Relaxed structures from a DFT study of interstitial F at the asymmetric 52.2° grain boundary (3 -4 0)/(2 -11 10) (Σ75) in bcc Mo

They can include metastable forms and reference structures, such as a clean host or a free molecule. Learned potentials proposed many of the starting structures, and made any amorphous part.

The boundary with its guest (F2Mo294), relaxed in r2SCAN:
296
Lattice="9.4523 0 0.0048 -3.1508 15.7539 -0.005 2.7472 -0.9504 31.4617" pbc="T T T"
Mo -1.575 7.877 0
Mo 1.576 7.873 0.002
Mo 0.024 5.677 0.314
Mo 3.173 5.682 0.309
Mo 6.323 5.681 0.306
Mo 1.605 3.476 0.62
Mo 4.758 3.48 0.613
Mo 7.912 3.473 0.624
Mo 0.013 1.258 0.93
Mo 3.164 1.258 0.936
Mo 6.319 1.256 0.935
Mo -1.595 14.804 1.263
Mo 1.558 14.805 1.263
Mo 4.712 14.803 1.269
Mo -0.04 12.609 1.577
Mo 3.115 12.6 1.59
Mo 6.265 12.609 1.586
Mo -1.615 10.398 1.894
Mo 1.543 10.383 1.902
Mo 4.691 10.399 1.905
Mo 0.001 8.177 2.214
Mo 3.15 8.179 2.226
Mo 6.287 8.18 2.213
Mo 1.606 5.984 2.541
Mo 4.755 5.997 2.537
Mo 7.91 5.988 2.534
Mo 0.049 3.802 2.816
Mo 3.202 3.807 2.815
Mo 6.352 3.811 2.813
Mo 1.609 1.572 3.105
Mo 4.766 1.587 3.096
Mo 7.906 1.562 3.118
Mo -0.025 15.099 3.483
Mo 3.111 15.108 3.48
Mo 6.268 15.111 3.49
Mo -1.644 12.943 3.803
Mo 1.503 12.915 3.777
Mo 4.659 12.945 3.797
Mo -0.075 10.748 4.063
Mo 3.075 10.708 4.095
Mo 6.221 10.741 4.079
Mo 1.6 8.458 4.421
Mo 4.699 8.491 4.444
Mo 7.839 8.482 4.363
Mo 0.07 6.253 4.819
Mo 3.221 6.284 4.799
Mo 6.375 6.268 4.792
Mo 1.69 4.114 5.042
Mo 4.844 4.136 5.021
Mo 7.997 4.114 5.043
Mo 0.112 1.879 5.202
Mo 3.254 1.886 5.198
Mo 6.406 1.903 5.214
Mo 1.513 15.381 5.565
Mo -1.675 15.418 5.774
Mo 4.598 15.381 5.802
Mo 2.959 13.215 6.044
Mo -0.197 13.281 6.121
Mo 6.138 13.33 6.113
Mo 1.393 11.025 6.214
Mo 4.558 11.11 6.229
Mo 7.673 11.098 6.237
Mo -0.108 8.8 6.348
Mo 6.255 8.766 6.486
Mo 3.172 8.756 6.668
Mo 4.934 6.579 7.138
Mo 3.436 4.317 7.243
Mo 8.099 6.611 7.207
Mo 8.139 1.919 7.251
Mo 1.914 1.981 7.292
Mo 0.254 4.207 7.281
Mo 6.601 4.421 7.305
Mo 1.776 6.425 7.253
Mo 5.051 2.253 7.362
F 4.775 0.097 7.677
Mo 1.083 8.846 8.424
Mo 7.837 9.503 8.463
Mo 5.212 10.202 8.49
Mo 2.641 11.088 8.467
Mo -0.053 11.723 8.531
Mo 6.758 12.436 8.542
Mo 4.163 13.279 8.506
Mo 1.441 13.84 8.649
Mo -1.23 14.704 8.668
Mo 5.63 15.467 8.783
Mo 6.242 0.43 9.199
Mo 3.343 1.168 9.342
Mo 0.678 1.979 9.457
Mo 7.554 2.777 9.504
Mo 4.916 3.459 9.603
Mo 2.271 4.178 9.578
Mo 9.114 4.975 9.688
Mo 6.49 5.674 9.737
Mo 3.907 6.356 9.72
Mo 1.362 7.016 10.145
Mo 8.23 7.771 10.234
Mo 5.609 8.471 10.275
Mo 3.047 9.265 10.449
Mo 0.416 10.056 10.624
Mo 7.242 10.765 10.675
Mo 4.617 11.504 10.715
Mo 1.985 12.263 10.789
Mo -0.672 12.985 10.852
Mo 6.163 13.716 10.919
Mo 3.535 14.443 11.033
Mo 0.862 15.146 11.155
Mo 1.353 0.121 11.297
Mo 8.204 0.87 11.446
Mo 5.556 1.594 11.521
Mo 2.9 2.337 11.649
Mo 9.723 3.1 11.764
Mo 7.09 3.835 11.843
Mo 4.462 4.57 11.913
Mo 1.862 5.284 12.039
Mo 8.681 6.019 12.168
Mo 6.07 6.746 12.237
Mo 3.478 7.49 12.363
Mo 0.864 8.229 12.522
Mo 7.691 8.968 12.611
Mo 5.098 9.703 12.708
Mo 2.497 10.451 12.821
Mo -0.144 11.201 12.92
Mo 6.675 11.937 13.003
Mo 4.053 12.661 13.093
Mo 1.418 13.393 13.186
Mo -1.224 14.131 13.288
Mo 5.589 14.853 13.398
Mo 6.104 -0.17 13.508
Mo 3.47 0.563 13.614
Mo 10.289 1.297 13.735
Mo 7.645 2.032 13.837
Mo 5.018 2.771 13.94
Mo 2.398 3.506 14.046
Mo 9.22 4.242 14.151
Mo 6.589 4.976 14.253
Mo 3.984 5.718 14.353
Mo 1.369 6.448 14.472
Mo 8.194 7.182 14.58
Mo 5.581 7.926 14.684
Mo 2.978 8.666 14.795
Mo 0.354 9.405 14.905
Mo 7.18 10.142 15.013
Mo 4.564 10.883 15.113
Mo 1.942 11.615 15.213
Mo -0.687 12.351 15.314
Mo 6.134 13.082 15.416
Mo 3.502 13.814 15.519
Mo 0.867 14.546 15.622
Mo -1.769 15.275 15.725
Mo 8.198 0.251 15.838
Mo 5.563 0.982 15.941
Mo 2.931 1.715 16.044
Mo 9.752 2.446 16.146
Mo 7.123 3.182 16.247
Mo 4.501 3.914 16.347
Mo 1.885 4.655 16.448
Mo 8.71 5.392 16.555
Mo 6.087 6.131 16.666
Mo 3.484 6.871 16.776
Mo 0.871 7.615 16.88
Mo 7.696 8.348 16.988
Mo 5.081 9.079 17.107
Mo 2.475 9.821 17.207
Mo -0.155 10.555 17.31
Mo 6.667 11.291 17.414
Mo 4.047 12.026 17.52
Mo 1.419 12.765 17.624
Mo -1.224 13.5 17.725
Mo 5.595 14.233 17.846
Mo 2.961 14.967 17.952
Mo 3.476 -0.056 18.062
Mo 10.289 0.666 18.172
Mo 7.646 1.404 18.274
Mo 5.011 2.136 18.367
Mo 2.39 2.86 18.457
Mo 9.209 3.596 18.541
Mo 6.568 4.346 18.639
Mo 3.967 5.093 18.752
Mo 1.373 5.828 18.849
Mo 8.201 6.568 18.938
Mo 5.587 7.307 19.097
Mo 2.995 8.05 19.223
Mo 0.383 8.778 19.292
Mo 7.202 9.513 19.421
Mo 4.603 10.227 19.547
Mo 1.974 10.962 19.617
Mo -0.658 11.696 19.696
Mo 6.164 12.459 19.811
Mo 3.509 13.203 19.939
Mo 0.861 13.926 20.014
Mo 7.712 14.676 20.163
Mo 8.203 -0.349 20.305
Mo 5.53 0.353 20.427
Mo 2.902 1.081 20.541
Mo 9.737 1.812 20.608
Mo 7.08 2.534 20.671
Mo 4.448 3.293 20.745
Mo 1.823 4.031 20.785
Mo 8.648 4.741 20.836
Mo 6.017 5.531 21.011
Mo 3.455 6.326 21.186
Mo 0.834 7.025 21.226
Mo 7.703 7.781 21.315
Mo 5.157 8.441 21.74
Mo 2.574 9.123 21.723
Mo -0.05 9.821 21.772
Mo 6.793 10.619 21.882
Mo 4.149 11.337 21.857
Mo 1.51 12.02 21.956
Mo 8.387 12.817 22.004
Mo 5.721 13.629 22.118
Mo 2.822 14.366 22.261
Mo 3.435 -0.67 22.678
Mo 10.294 0.093 22.792
Mo 7.624 0.957 22.811
Mo 2.307 2.36 22.918
Mo 9.118 3.073 22.929
Mo 4.902 1.517 22.954
Mo 6.424 3.708 22.994
Mo 3.853 4.595 22.97
Mo 1.228 5.294 22.997
Mo 7.982 5.951 23.036
F 4.274 14.706 23.784
Mo 4.014 12.543 24.098
Mo 7.289 8.372 24.208
Mo 2.463 10.376 24.155
Mo 5.629 10.48 24.217
Mo 8.811 10.59 24.179
Mo 7.151 12.816 24.168
Mo 0.926 12.878 24.209
Mo 0.966 8.186 24.253
Mo 4.131 8.218 24.322
Mo 5.893 6.041 24.793
Mo 2.81 6.031 24.974
Mo 9.172 5.997 25.112
Mo 1.391 3.699 25.223
Mo 4.507 3.687 25.232
Mo 7.671 3.772 25.246
Mo 2.927 1.467 25.347
Mo 9.261 1.516 25.339
Mo 6.105 1.582 25.416
Mo 4.467 -0.584 25.658
Mo 10.74 -0.622 25.686
Mo 7.551 -0.584 25.895
Mo 2.659 12.894 26.246
Mo 5.81 12.911 26.262
Mo 8.953 12.918 26.258
Mo 1.068 10.683 26.417
Mo 4.22 10.661 26.439
Mo 7.375 10.682 26.418
Mo 8.995 8.544 26.641
Mo 2.69 8.529 26.669
Mo 5.844 8.513 26.661
Mo 4.366 6.306 27.017
Mo 7.465 6.339 27.04
Mo 1.226 6.315 27.097
Mo 9.14 4.049 27.397
Mo 2.844 4.056 27.381
Mo 5.99 4.089 27.365
Mo 4.405 1.851 27.663
Mo 7.562 1.882 27.683
Mo 10.709 1.853 27.657
Mo 2.796 -0.314 27.97
Mo 5.953 -0.311 27.98
Mo 9.089 -0.302 27.977
Mo 1.158 13.235 28.342
Mo 4.299 13.209 28.364
Mo 7.455 13.225 28.355
Mo 2.713 10.986 28.647
Mo 5.862 10.99 28.645
Mo 9.016 10.995 28.644
Mo 1.154 8.809 28.926
Mo 4.31 8.8 28.923
Mo 7.458 8.813 28.919
Mo 2.778 6.617 29.247
Mo 5.914 6.618 29.235
Mo 9.064 6.62 29.246
Mo 4.374 4.397 29.555
Mo 7.522 4.414 29.558
Mo 10.68 4.398 29.567
Mo 2.8 2.188 29.875
Mo 5.95 2.197 29.87
Mo 9.105 2.188 29.883
Mo 4.353 -0.006 30.191
Mo 7.507 -0.008 30.197
Mo 10.659 -0.008 30.197
Mo 2.745 13.541 30.525
Mo 5.901 13.539 30.524
Mo 9.052 13.539 30.53
Mo 1.153 11.324 30.836
Mo 4.307 11.316 30.847
Mo 7.46 11.321 30.84
Mo 9.041 9.119 31.147
Mo 2.741 9.116 31.154
Mo 5.892 9.115 31.151
Mo 7.489 6.924 31.458
